Relaxed structures from a DFT study of an O vacancy near the interface of HfO2/SiO2 on Si(110)

They can include metastable forms and reference structures, such as a clean host or a free molecule. Learned potentials proposed many of the starting structures, and made any amorphous part.

A periodic cell (H4Hf34O129Si122, charge +2), relaxed in HSE06:
289
Lattice="10.8885 0 0 0 11.549 0 -0.6497 0.8591 35.8661" pbc="T T T"
Si 2.341 5.894 0.16
Si 6.649 8.011 0.237
Si 2.488 9.898 0.247
Si 6.713 3.998 0.322
Si 7.963 6.04 0.255
Si 1.123 7.949 0.319
Si 7.841 10.074 0.296
Si 2.52 2.178 0.439
Si 1.172 0.263 0.525
Si 6.442 0.418 0.491
Si 8.056 2.079 0.47
Si 1.045 3.986 0.516
Si 3.869 6.002 2.06
Si 5.294 4.106 2.24
Si 5.243 7.948 2.162
Si 3.832 9.842 2.213
Si 9.261 9.896 2.233
Si 3.869 2.221 2.345
Si 9.272 6.023 2.251
Si 10.652 7.96 2.267
Si 10.7 0.211 2.413
Si 5.121 0.25 2.37
Si 9.374 2.139 2.385
Si 10.626 4.098 2.417
Si 2.525 6.029 4.082
Si 6.548 7.938 4.141
Si 6.572 0.232 4.211
Si 2.472 2.202 4.23
Si 7.916 2.163 4.223
Si 6.594 4.114 4.192
Si 7.934 6.04 4.177
Si 1.128 7.936 4.18
Si 2.502 9.84 4.178
Si 7.92 9.853 4.17
Si 1.181 0.229 4.265
Si 1.141 4.133 4.271
Si 10.644 0.24 6.109
Si 5.204 0.25 6.11
Si 3.857 2.185 6.12
Si 9.296 2.177 6.143
Si 5.211 4.108 6.09
Si 3.845 6.025 6.06
Si 9.287 6.036 6.1
Si 5.206 7.939 6.077
Si 10.664 7.942 6.108
Si 3.866 9.863 6.106
Si 9.286 9.858 6.097
Si 10.647 4.116 6.175
Si 1.143 0.246 7.976
Si 6.56 0.256 8.021
Si 2.483 2.184 8.031
Si 6.564 4.098 8.01
Si 2.507 6.009 8.028
Si 7.908 6.035 7.996
Si 6.531 7.94 8.015
Si 1.169 7.953 8.007
Si 2.507 9.883 8.041
Si 7.896 9.858 8.011
Si 7.926 2.18 8.072
Si 1.123 4.109 8.095
Si 10.61 0.237 9.807
Si 5.195 0.264 9.928
Si 5.225 4.066 9.939
Si 9.311 6.061 9.874
Si 5.151 7.943 9.938
Si 10.656 7.977 9.891
Si 9.265 9.873 9.922
Si 3.808 2.184 9.973
Si 9.322 2.18 9.993
Si 10.636 4.131 10.021
Si 3.843 5.976 9.992
Si 3.835 9.891 10.008
Si 6.763 4.047 11.736
Si 7.898 6.076 11.711
Si 1.053 11.79 11.67
Si 6.595 0.298 11.799
Si 2.312 2.214 11.823
Si 1.26 7.932 11.763
Si 6.515 7.975 11.836
Si 7.907 9.877 11.858
Si 8.058 2.11 11.99
Si 0.962 4.114 12.048
Si 2.49 5.964 11.955
Si 2.475 9.945 11.975
Si 10.434 7.769 13.233
Si 5.299 4.171 13.461
Si 5.153 0.508 13.593
Si 3.792 2.387 13.566
Si -0.218 11.721 13.592
Si 9.113 5.935 13.699
Si 3.983 6.057 13.798
Si 5.212 8.113 13.804
Si 9.346 9.725 13.76
Si 3.97 10.085 13.851
Si 9.196 1.918 14.144
Si 10.429 4.021 14.06
O 1.153 11.734 14.598
H 5.919 0.749 14.823
H 8.236 6.293 14.845
O 3.281 2.786 15.115
O 5.608 4.012 15.114
O 6.167 8.396 15.111
O 8.653 9.279 15.18
O 3.44 5.474 15.274
O 8.345 1.444 15.494
O 0.301 4.412 15.489
O 3.577 10.25 15.493
Si 4.105 4.047 15.804
Si 7.235 9.243 15.981
O 0.558 9.694 15.998
O 0.611 6.968 16.112
O 6.88 10.819 16.144
Si 1.016 11.242 16.093
Si 7.732 0.534 16.727
Si 0.184 5.475 16.686
Si 1.025 8.357 16.825
O 0.379 0.945 16.925
O 2.613 8.52 17.113
Si 3.393 9.939 17.051
O 9.552 5.507 17.279
O 4.14 3.932 17.382
O 7.268 8.52 17.402
O 2.207 11.164 17.352
O 6.704 1.388 17.652
O 8.878 11.486 17.708
O 1.072 5.093 17.961
O 0.272 8.51 18.203
O 4.521 10.094 18.164
Si 1.304 0.898 18.265
Si 8.847 5.763 18.699
O 7.25 5.878 18.679
O 2.299 1.958 18.866
Si 6.721 1.784 19.23
O 9.164 7.336 19.189
Hf 3.913 3.739 19.32
Hf 7.014 7.932 19.256
O 7.508 3.155 19.418
O 0.385 0.468 19.522
Si 1.273 5.269 19.576
Si -0.26 7.946 19.604
Hf 9.242 10.972 19.593
O 2.847 5.404 19.739
O 4.955 8.066 19.738
O 5.207 2.067 19.825
Si 4.443 9.657 19.785
O 9.212 4.944 20.039
O 7.906 9.559 19.982
O 7.495 0.621 20.099
O 0.615 6.689 20.091
O 2.932 9.935 20.23
O 0.655 3.999 20.379
O 5.17 4.917 20.417
O -0.363 9.324 20.415
Hf 7.151 4.618 20.712
O 5.495 10.308 20.796
O 3.091 2.991 21.025
Hf 1.675 1.545 21.074
O 6.862 6.781 21.06
Hf 4.637 6.739 21.498
O 9.242 11.283 21.593
O 3.186 0.596 21.894
Hf 10.246 4.435 21.921
Hf 7.116 10.973 21.906
Hf 4.632 2.185 22.008
O 3.168 8 22.026
O 6.42 3.185 22.094
Hf 2.522 10.064 22.22
O 0.817 11.319 22.169
O 9.671 7.521 22.289
O 8.277 5.079 22.41
Hf 10.094 9.473 22.507
O 5.611 0.563 22.689
O 0.95 2.362 22.742
O 9.358 2.832 22.826
O 3.532 5.597 22.757
O 7.95 9.321 22.847
O 0.627 5.487 22.861
Hf 7.883 7.094 22.902
O 5.725 7.417 23.142
O 1.074 8.815 23.074
Hf 10.18 0.93 23.252
Hf 1.839 6.953 23.431
O 8.059 0.773 23.562
O 3.788 2.947 23.726
Hf 7.502 2.834 23.816
O 3.763 10.022 23.814
O 9.99 10.675 24.118
O 6.039 4.6 24.473
Hf 4.086 4.893 24.544
O 6.216 10.171 24.566
Hf 4.847 11.703 24.585
Hf 1.902 2.41 24.732
Hf 4.923 8.501 24.664
O 8.397 6.375 24.753
O 3.384 7.082 24.81
O 6.08 1.795 24.902
O 0.144 1.415 25.009
O 3.037 0.836 25.226
O 2.155 4.364 25.242
O 0.744 6.78 25.302
Hf 8.187 10.506 25.291
O 9.292 8.877 25.607
O 7.95 3.41 25.7
O 5.912 7.056 25.991
Hf 7.155 5.348 26.088
Hf 9.808 7.154 26.085
O 8.851 12.06 26.315
O 4.566 9.225 26.585
O 5.092 11.761 26.62
O 3.977 5.425 26.668
Hf 6.461 2.227 26.833
Hf 1.827 5.736 26.803
O 1.613 2.147 26.866
O 7.344 10 27.047
Hf -0.179 12.169 26.982
O 4.437 2.535 27.279
O 1.668 10.882 27.326
Hf 3.177 0.821 27.425
O 8.57 6.098 27.37
O 6.311 4.142 27.519
Hf 4.519 7.382 27.483
O 0.174 4.804 27.559
O 2.481 7.581 27.606
O -0.156 7.528 27.925
Hf 5.735 10.321 27.966
Hf 1.115 9.086 28.27
O -0.492 1.882 28.377
Hf 4.429 4.207 28.438
O 10.329 10.524 28.4
O 6.732 1.151 28.477
O 2.482 4.58 28.457
Hf 1.034 3.102 28.669
O 5.371 8.566 28.933
Hf 9.769 5.695 29.021
O 4.987 6.088 29.023
O 4.175 11.442 29.031
O 2.554 1.854 29.275
O 8.259 4.63 29.734
Si 9.573 10.649 29.844
O 8.04 11.147 29.892
Si 7.249 1.006 30.012
O 0.181 4.338 30.133
O 1.766 8.996 30.063
O 4.67 3.299 30.314
O 9.518 9.152 30.356
O 8.235 2.171 30.486
Hf 4.032 1.153 30.599
Hf 5.419 7.267 30.627
O 9.748 6.724 30.694
O -0.402 11.578 30.791
O 5.953 0.864 30.942
O 7.289 7.698 30.92
Si 8.143 3.695 31.035
Si 8.851 7.956 31.196
O 4.004 8.386 31.358
Si 2.413 8.494 31.479
O 0.461 2.327 31.692
Si 0.037 3.894 31.709
Si 5.194 4.056 31.708
O 4.917 5.62 31.681
O 6.78 3.84 31.873
O 1.786 7.057 31.886
Si -0.219 0.909 32.12
O 9.361 3.999 32.077
O 3.232 11.814 32.14
O 1.047 4.702 32.666
O 2.022 9.505 32.663
O 4.376 3.156 32.802
O 8.952 8.382 32.751
O 9.252 1.111 32.876
Si 2.248 11.024 33.146
O 0.802 11.733 33.117
Si 1.25 6.241 33.162
O -0.21 6.688 33.656
Si 9.54 7.729 34.081
Si 4.295 3.109 34.428
Si 8.915 1.173 34.453
O 2.228 6.455 34.46
O 2.708 10.951 34.709
O 8.098 2.514 34.88
O 2.753 3.12 34.908
O 5.058 4.455 34.933
O 8.379 6.931 34.871
H 5.088 8.838 34.922
O 8.12 11.363 34.86
O 4.97 1.74 34.984
O 10.203 8.88 35.003
O -0.562 1.28 35.191
H -0.555 4.676 35.249

A periodic cell (H4Hf34O129Si122, charge +1, net moment 1 μB), relaxed in HSE06:
289
Lattice="10.8885 0 0 0 11.549 0 -0.6497 0.8591 35.8661" pbc="T T T"
Si 2.383 5.87 0.173
Si 2.534 9.873 0.245
Si 6.752 3.972 0.348
Si 8.006 6.01 0.277
Si 1.16 7.924 0.321
Si 6.696 7.984 0.253
Si 7.883 10.049 0.322
Si 6.484 0.393 0.515
Si 2.569 2.15 0.457
Si 8.094 2.056 0.506
Si 1.093 3.956 0.531
Si 1.221 0.235 0.553
Si 3.911 5.976 2.075
Si 5.288 7.919 2.173
Si 3.873 9.812 2.218
Si 5.335 4.079 2.264
Si 9.322 5.994 2.266
Si 10.702 7.932 2.279
Si 9.311 9.868 2.254
Si 5.163 0.219 2.392
Si 10.752 0.181 2.443
Si 9.424 2.109 2.41
Si 3.914 2.191 2.365
Si 10.677 4.069 2.434
Si 2.573 5.999 4.099
Si 6.599 7.907 4.147
Si 6.622 0.199 4.23
Si 7.965 2.131 4.245
Si 6.642 4.083 4.212
Si 7.986 6.009 4.19
Si 1.174 7.906 4.195
Si 2.551 9.808 4.189
Si 7.972 9.822 4.192
Si 1.23 0.197 4.296
Si 2.522 2.17 4.251
Si 1.19 4.102 4.289
Si 5.259 0.214 6.133
Si 10.696 0.207 6.143
Si 3.914 2.148 6.136
Si 5.264 4.074 6.112
Si 3.897 5.992 6.075
Si 9.339 6.001 6.111
Si 5.259 7.906 6.08
Si 10.714 7.909 6.126
Si 3.917 9.829 6.115
Si 9.336 9.826 6.123
Si 9.345 2.143 6.164
Si 10.7 4.081 6.194
Si 1.197 0.21 8.011
Si 2.547 2.14 8.046
Si 6.615 4.061 8.035
Si 2.558 5.976 8.041
Si 7.959 5.998 8.003
Si 1.219 7.92 8.024
Si 6.586 7.908 8.011
Si 7.951 9.826 8.04
Si 6.61 0.22 8.052
Si 7.98 2.143 8.094
Si 1.188 4.063 8.108
Si 2.562 9.847 8.05
Si 9.391 6.003 9.855
Si 5.212 7.912 9.926
Si 10.706 7.939 9.909
Si 10.678 11.749 9.856
Si 3.858 2.145 9.995
Si 9.376 2.136 10.012
Si 5.268 4.03 9.961
Si 10.703 4.081 10.03
Si 3.897 5.946 10.001
Si 9.324 9.845 9.954
Si 3.885 9.855 10.017
Si 5.253 11.773 9.968
Si 7.986 6 11.678
Si 1.098 11.754 11.745
Si 2.35 2.184 11.833
Si 6.796 4.008 11.761
Si 1.299 7.886 11.779
Si 6.658 7.909 11.753
Si 8.004 9.844 11.914
Si 6.637 11.798 11.861
Si 8.091 2.08 11.995
Si 2.544 5.927 11.964
Si 2.52 9.889 11.978
Si 1.005 4.087 12.074
Si 10.512 7.765 13.306
Si 5.339 4.11 13.503
Si 5.131 0.451 13.626
Si 3.806 2.355 13.588
Si 9.152 5.938 13.686
Si 5.383 8.013 13.68
Si -0.148 11.774 13.697
Si 4.055 6.021 13.788
Si 9.467 9.745 13.844
Si 4.096 9.924 13.771
Si 10.461 4.039 14.096
Si 9.197 1.936 14.151
O 1.165 0.399 14.71
H 8.246 6.278 14.815
H 5.854 0.733 14.869
O 6.374 8.321 14.95
O 3.267 2.807 15.106
O 5.611 3.976 15.165
O 3.486 5.491 15.272
O 8.773 9.296 15.259
O 3.854 9.664 15.386
O 8.272 1.481 15.455
O 0.317 4.479 15.525
Si 4.093 4.046 15.831
Si 7.29 9.217 15.933
O 0.533 7.086 15.991
O 0.624 9.854 15.963
O 6.88 10.785 16.054
Si 1.198 11.38 16.213
Si 7.627 0.554 16.663
Si 0.186 5.608 16.67
Si 0.928 8.476 16.762
Si 3.435 9.828 16.919
O 2.615 11.225 16.95
O 0.379 0.855 17.131
O 2.476 8.533 17.205
O 9.568 5.58 17.301
O 4.045 3.931 17.411
O 7.222 8.502 17.353
O 6.529 1.37 17.547
O 8.758 11.585 17.694
O 1.146 5.369 17.934
O -0.025 8.576 18.023
O 4.522 9.907 18.107
Si 0.482 1.876 18.394
O 7.164 5.902 18.578
Si 8.755 5.802 18.67
O 1.975 2.208 18.973
Si 6.535 1.782 19.127
O 9.038 7.362 19.22
Hf 6.89 7.932 19.197
O 7.351 3.137 19.316
Hf 3.683 3.703 19.34
Si 10.483 8.085 19.487
Si 1.275 5.541 19.566
Hf 9.117 11.144 19.583
O -0.129 1.031 19.705
O 4.812 7.923 19.674
Si 4.248 9.493 19.68
O 5.032 2.06 19.751
O 2.851 5.553 19.823
O 7.727 9.612 19.931
O 7.274 0.607 20.011
O 9.063 4.955 20.008
O 0.614 6.966 20.017
O 2.752 9.809 20.144
O 10.366 9.48 20.272
O 0.589 4.32 20.356
O 5.063 4.803 20.435
Hf 7.04 4.557 20.669
O 5.25 10.141 20.76
O 6.741 6.72 20.985
Hf 1.62 1.465 21.083
O 3.014 2.956 21.109
Hf 4.513 6.646 21.42
O 9.009 11.307 21.617
Hf 6.917 10.755 21.676
O 3.184 12.045 21.818
Hf 10.141 4.596 21.869
Hf 4.602 2.123 21.988
O 6.396 3.099 22.041
O 3.101 7.966 22.015
O 9.571 7.49 22.13
O 0.74 11.242 22.055
Hf 2.49 10.008 22.163
O 8.139 5.042 22.434
Hf 9.995 9.468 22.383
O 5.663 12.033 22.642
O 9.423 2.877 22.686
O 7.82 9.222 22.699
O 1.008 2.228 22.806
O 3.434 5.572 22.773
Hf 7.77 7.1 22.814
O 0.547 5.537 22.902
O 0.979 8.796 23.001
O 5.636 7.405 23.08
Hf 10.14 0.932 23.266
Hf 1.795 6.967 23.438
O 3.768 2.913 23.712
Hf 7.555 2.906 23.759
O 3.787 10.019 23.764
O 8.214 0.995 23.905
O 9.851 10.591 24.007
O 6.004 4.684 24.435
Hf 4.039 4.863 24.53
Hf 4.9 8.493 24.616
O 6.265 10.152 24.631
Hf 4.933 11.695 24.584
Hf 1.912 2.344 24.735
O 8.357 6.614 24.731
O 6.033 1.88 24.817
O 3.361 7.099 24.808
O 0.18 1.267 25.027
O 3.102 0.802 25.251
O 2.11 4.316 25.254
O 0.71 6.793 25.33
Hf 8.243 10.565 25.421
O 7.947 3.504 25.656
O 9.54 9.104 25.916
Hf 7.151 5.427 26.026
O 5.883 7.09 25.987
Hf 9.801 7.266 26.1
O 8.904 12.041 26.485
O 4.513 9.228 26.579
O 5.206 11.813 26.634
O 3.919 5.423 26.653
Hf 6.447 2.332 26.761
Hf 1.775 5.701 26.803
O 1.614 2.099 26.893
O 7.345 9.943 27.117
Hf -0.099 12.124 27.052
O 4.414 2.576 27.217
O 8.583 6.125 27.334
Hf 3.236 0.831 27.418
O 6.248 4.257 27.428
O 1.73 10.862 27.368
Hf 4.474 7.348 27.456
O 0.159 4.715 27.573
O 2.458 7.562 27.593
Hf 5.68 10.236 27.926
O -0.12 7.445 27.96
Hf 1.126 9.06 28.267
Hf 4.411 4.201 28.433
O 6.819 1.567 28.515
O -0.418 1.803 28.487
O 2.473 4.589 28.477
O -0.494 10.48 28.464
Hf 1.051 3.084 28.706
O 5.322 8.524 28.936
Hf 9.775 5.695 28.992
O 4.93 6.079 29.027
O 4.266 11.459 29.023
O 2.634 1.867 29.276
O 8.261 4.646 29.741
O 8.076 11.295 29.734
Si 9.553 10.67 29.849
Si 7.315 1.149 29.983
O 0.197 4.365 30.143
O 1.761 8.976 30.067
O 4.696 3.313 30.325
O 9.318 9.2 30.377
Hf 4.104 1.162 30.598
O 8.323 2.215 30.626
Hf 5.371 7.25 30.632
O 9.735 6.762 30.654
O 6.025 0.912 30.917
O -0.411 11.526 30.856
O 7.235 7.625 30.994
Si 8.172 3.76 31.078
Si 8.798 7.938 31.206
O 3.999 8.41 31.39
Si 2.407 8.508 31.491
O 0.44 2.344 31.664
Si 0.053 3.921 31.713
Si 5.201 4.071 31.719
O 4.853 5.619 31.704
O 6.795 3.92 31.896
O 1.797 7.067 31.911
Si -0.203 0.92 32.132
O 9.391 4.095 32.116
O 3.296 11.805 32.138
O 1.099 4.689 32.671
O 1.996 9.537 32.654
O 4.423 3.135 32.818
O 8.966 8.337 32.766
O 9.29 1.113 32.923
Si 2.284 11.045 33.139
O 0.867 11.808 33.129
Si 1.288 6.226 33.177
O -0.175 6.655 33.68
Si 9.569 7.694 34.09
Si 4.343 3.083 34.442
Si 8.95 1.156 34.491
O 2.271 6.436 34.474
O 2.746 10.939 34.705
O 8.134 2.498 34.915
O 2.802 3.089 34.926
O 8.419 6.891 34.893
H 5.14 8.811 34.932
O 8.155 11.342 34.885
O 5.02 1.716 35.003
O 5.102 4.429 34.957
O 10.234 8.849 35.011
O -0.535 1.254 35.243
H -0.506 4.642 35.265

A periodic cell (H4Hf34O129Si122), relaxed in HSE06:
289
Lattice="10.8885 0 0 0 11.549 0 -0.6497 0.8591 35.8661" pbc="T T T"
Si 2.396 5.857 0.188
Si 8.02 6.002 0.307
Si 1.172 7.912 0.329
Si 6.713 7.978 0.28
Si 2.546 9.863 0.255
Si 7.901 10.044 0.349
Si 6.764 3.966 0.372
Si 6.498 0.388 0.532
Si 2.588 2.142 0.482
Si 8.108 2.052 0.532
Si 1.237 0.228 0.572
Si 1.108 3.945 0.558
Si 3.924 5.966 2.094
Si 5.304 7.91 2.198
Si 3.886 9.802 2.232
Si 5.35 4.071 2.289
Si 9.336 5.985 2.297
Si 10.719 7.923 2.293
Si 9.327 9.86 2.278
Si 5.178 0.21 2.408
Si 9.439 2.102 2.433
Si 3.929 2.183 2.392
Si 10.769 0.174 2.463
Si 10.693 4.061 2.463
Si 2.588 5.992 4.122
Si 6.637 0.19 4.247
Si 6.659 4.076 4.239
Si 8.005 6.001 4.229
Si 1.187 7.897 4.215
Si 6.615 7.897 4.175
Si 2.567 9.798 4.206
Si 7.991 9.813 4.217
Si 1.246 0.189 4.319
Si 7.983 2.123 4.268
Si 2.538 2.163 4.28
Si 1.204 4.095 4.322
Si 5.274 0.205 6.149
Si 5.282 4.069 6.142
Si 3.911 5.984 6.1
Si 5.277 7.896 6.109
Si 3.933 9.818 6.134
Si 9.356 9.815 6.148
Si 10.719 0.198 6.173
Si 3.93 2.143 6.166
Si 9.364 2.135 6.186
Si 10.718 4.074 6.233
Si 9.355 5.994 6.158
Si 10.736 7.899 6.154
Si 1.224 0.199 8.043
Si 6.605 7.894 8.042
Si 6.628 0.211 8.062
Si 2.568 2.14 8.083
Si 7.995 2.138 8.109
Si 6.633 4.059 8.068
Si 2.574 5.969 8.07
Si 7.984 5.99 8.064
Si 1.225 7.908 8.062
Si 2.581 9.826 8.071
Si 7.969 9.815 8.063
Si 1.203 4.058 8.153
Si 9.406 6.006 9.933
Si 10.693 11.737 9.88
Si 3.888 2.146 10.03
Si 9.402 2.132 10.014
Si 5.304 4.038 10.01
Si 3.905 5.936 10.036
Si -0.144 7.926 9.963
Si 5.243 7.886 9.965
Si 3.908 9.831 10.035
Si 9.348 9.823 9.97
Si 5.258 11.761 9.967
Si -0.168 4.081 10.086
Si 6.858 4.036 11.803
Si 8.101 6.005 11.846
Si 6.69 7.878 11.802
Si 1.112 11.743 11.771
Si 6.666 11.78 11.828
Si 2.363 2.177 11.86
Si 1.237 7.879 11.865
Si 8.013 9.828 11.917
Si 8.099 2.065 11.971
Si 2.526 5.942 11.985
Si 2.509 9.857 11.965
Si 1.016 4.069 12.148
Si 5.369 4.121 13.518
Si 5.16 0.45 13.576
Si 3.843 2.357 13.594
Si 5.344 8.025 13.687
Si 4.078 9.958 13.739
Si -0.159 11.7 13.712
Si 4.053 6.015 13.79
Si -0.082 7.805 13.77
Si 9.453 9.685 13.813
Si 9.315 5.985 13.857
Si 9.199 1.891 14.101
Si 10.453 3.956 14.199
O 1.169 11.827 14.725
H 5.888 0.689 14.823
H 8.334 6.218 14.954
O 6.298 8.334 14.985
O 3.31 2.787 15.127
O 0.854 7.905 15.146
O 5.638 3.984 15.183
O 8.706 9.333 15.246
O 3.498 5.48 15.279
O 8.224 1.472 15.392
O 3.82 9.838 15.367
O 0.259 4.077 15.714
Si 4.117 4.047 15.834
Si 7.244 9.229 15.93
O 6.817 10.787 16.115
Si 1.16 11.566 16.309
O 0.354 10.173 16.5
Si 7.592 0.581 16.615
Si 0.915 8.652 16.564
Si 3.409 9.982 16.898
O 0.402 1.216 17.025
O 2.61 11.393 16.992
O 2.415 8.722 17.16
Si -0.016 4.206 17.307
O 7.199 8.48 17.343
O 4.068 3.944 17.422
O 6.533 1.433 17.52
O 9.429 4.959 17.503
O -0.008 7.934 17.646
O 8.764 11.644 17.622
O 1.076 5.186 18.025
O 4.513 9.963 18.078
Si 0.464 2.138 18.346
O 7.088 5.826 18.636
Si 8.668 5.627 18.732
O 1.971 2.322 18.98
Si 6.534 1.8 19.106
O 9.029 7.229 19.085
Hf 6.911 7.889 19.164
Si 10.503 7.954 19.195
Hf 3.671 3.714 19.331
O 7.347 3.147 19.365
Hf 9.151 11.147 19.465
O -0.19 1.223 19.593
Si 1.256 5.511 19.619
O 4.828 7.917 19.638
Si 4.257 9.485 19.624
O 5.029 2.065 19.745
O 7.275 0.594 19.946
O 2.838 5.561 19.863
O 10.381 9.409 19.899
O 7.747 9.599 19.863
O 0.596 6.954 19.989
O 2.76 9.772 20.106
O 8.991 4.955 20.167
O 0.555 4.322 20.464
O 5.03 4.777 20.5
O 5.245 10.142 20.715
Hf 6.994 4.526 20.761
Hf 1.595 1.496 21.024
O 6.72 6.695 21.009
O 3.004 2.957 21.118
Hf 4.497 6.642 21.401
O 9.048 11.279 21.5
Hf 6.925 10.757 21.578
O 3.16 12.039 21.752
O 0.718 11.209 21.91
Hf 4.58 2.087 21.967
Hf 10.098 4.631 21.955
O 3.108 7.969 22.011
O 6.386 3.043 22.077
O 9.543 7.444 22.085
Hf 2.495 10.006 22.1
Hf 9.994 9.423 22.195
O 8.078 5.01 22.561
O 7.796 9.208 22.583
O 5.655 11.995 22.616
O 9.444 2.86 22.722
O 1.01 2.159 22.8
O 3.413 5.582 22.783
Hf 7.739 7.119 22.81
O 0.957 8.79 22.899
O 0.543 5.553 22.963
O 5.614 7.393 23.087
Hf 10.147 0.862 23.215
Hf 1.792 6.99 23.431
O 3.756 2.881 23.709
O 3.782 10.016 23.736
Hf 7.575 2.879 23.764
O 8.235 0.941 23.869
O 9.812 10.474 23.86
O 5.97 4.665 24.461
Hf 4.008 4.83 24.52
Hf 4.876 8.486 24.602
O 6.277 10.112 24.619
Hf 4.964 11.662 24.565
Hf 1.908 2.287 24.72
O 6.06 1.847 24.807
O 8.33 6.716 24.751
O 3.329 7.112 24.822
O 0.205 1.131 24.987
O 3.127 0.77 25.243
O 2.085 4.268 25.255
O 0.683 6.799 25.345
Hf 8.28 10.532 25.382
O 7.944 3.504 25.655
Hf 7.142 5.437 26.012
O 5.858 7.075 25.986
O 9.687 9.196 25.977
Hf 9.796 7.323 26.112
O 8.906 12.008 26.452
O 3.888 5.407 26.641
O 4.502 9.222 26.575
O 5.233 11.798 26.628
Hf 6.432 2.338 26.748
Hf 1.749 5.671 26.788
O 1.596 2.045 26.87
Hf -0.096 12.063 27.038
O 7.357 9.867 27.058
O 4.404 2.559 27.207
O 8.58 6.13 27.322
Hf 3.244 0.795 27.401
O 6.227 4.268 27.412
Hf 4.449 7.334 27.444
O 1.734 10.828 27.367
O 0.141 4.676 27.563
O 2.436 7.537 27.594
Hf 5.709 10.204 27.898
O -0.134 7.419 27.977
Hf 1.117 9.035 28.268
Hf 4.392 4.187 28.424
O 6.836 1.596 28.501
O -0.426 1.757 28.466
O 2.453 4.553 28.46
O -0.492 10.457 28.485
Hf 1.032 3.046 28.687
O 5.333 8.502 28.919
Hf 9.766 5.674 28.976
O 4.893 6.066 29.019
O 4.28 11.431 29.004
O 2.625 1.83 29.254
O 8.254 4.618 29.725
O 8.059 11.282 29.69
Si 9.532 10.65 29.853
Si 7.315 1.144 29.964
O 0.191 4.337 30.128
O 1.747 8.954 30.071
O 4.672 3.293 30.323
O 9.27 9.186 30.381
Hf 4.098 1.135 30.578
O 8.33 2.191 30.627
O 9.722 6.742 30.641
Hf 5.359 7.231 30.622
O 6.023 0.903 30.893
O -0.45 11.506 30.872
O 7.221 7.589 31.007
Si 8.17 3.74 31.067
Si 8.784 7.909 31.212
O 3.991 8.394 31.377
Si 2.4 8.49 31.494
O 0.431 2.324 31.654
Si 0.05 3.904 31.701
Si 5.191 4.05 31.715
O 4.846 5.599 31.692
O 6.787 3.897 31.875
O 1.793 7.051 31.92
Si -0.215 0.907 32.139
O 9.387 4.083 32.102
O 3.295 11.787 32.126
O 1.098 4.67 32.658
O 2.001 9.523 32.655
O 4.428 3.13 32.833
O 8.967 8.305 32.77
O 9.29 1.113 32.943
Si 2.286 11.033 33.139
O 0.867 11.793 33.119
Si 1.286 6.202 33.185
O -0.181 6.622 33.681
Si 9.575 7.673 34.1
Si 8.966 1.154 34.517
Si 4.36 3.079 34.46
O 2.268 6.413 34.479
O 2.748 10.935 34.703
O 8.153 2.496 34.94
O 2.82 3.084 34.947
O 8.426 6.884 34.915
O 8.176 11.338 34.911
O 5.041 1.71 35.012
O 5.122 4.424 34.97
O -0.632 8.831 35.003
H 5.163 8.804 34.955
O -0.507 1.251 35.248
H -0.489 4.629 35.29
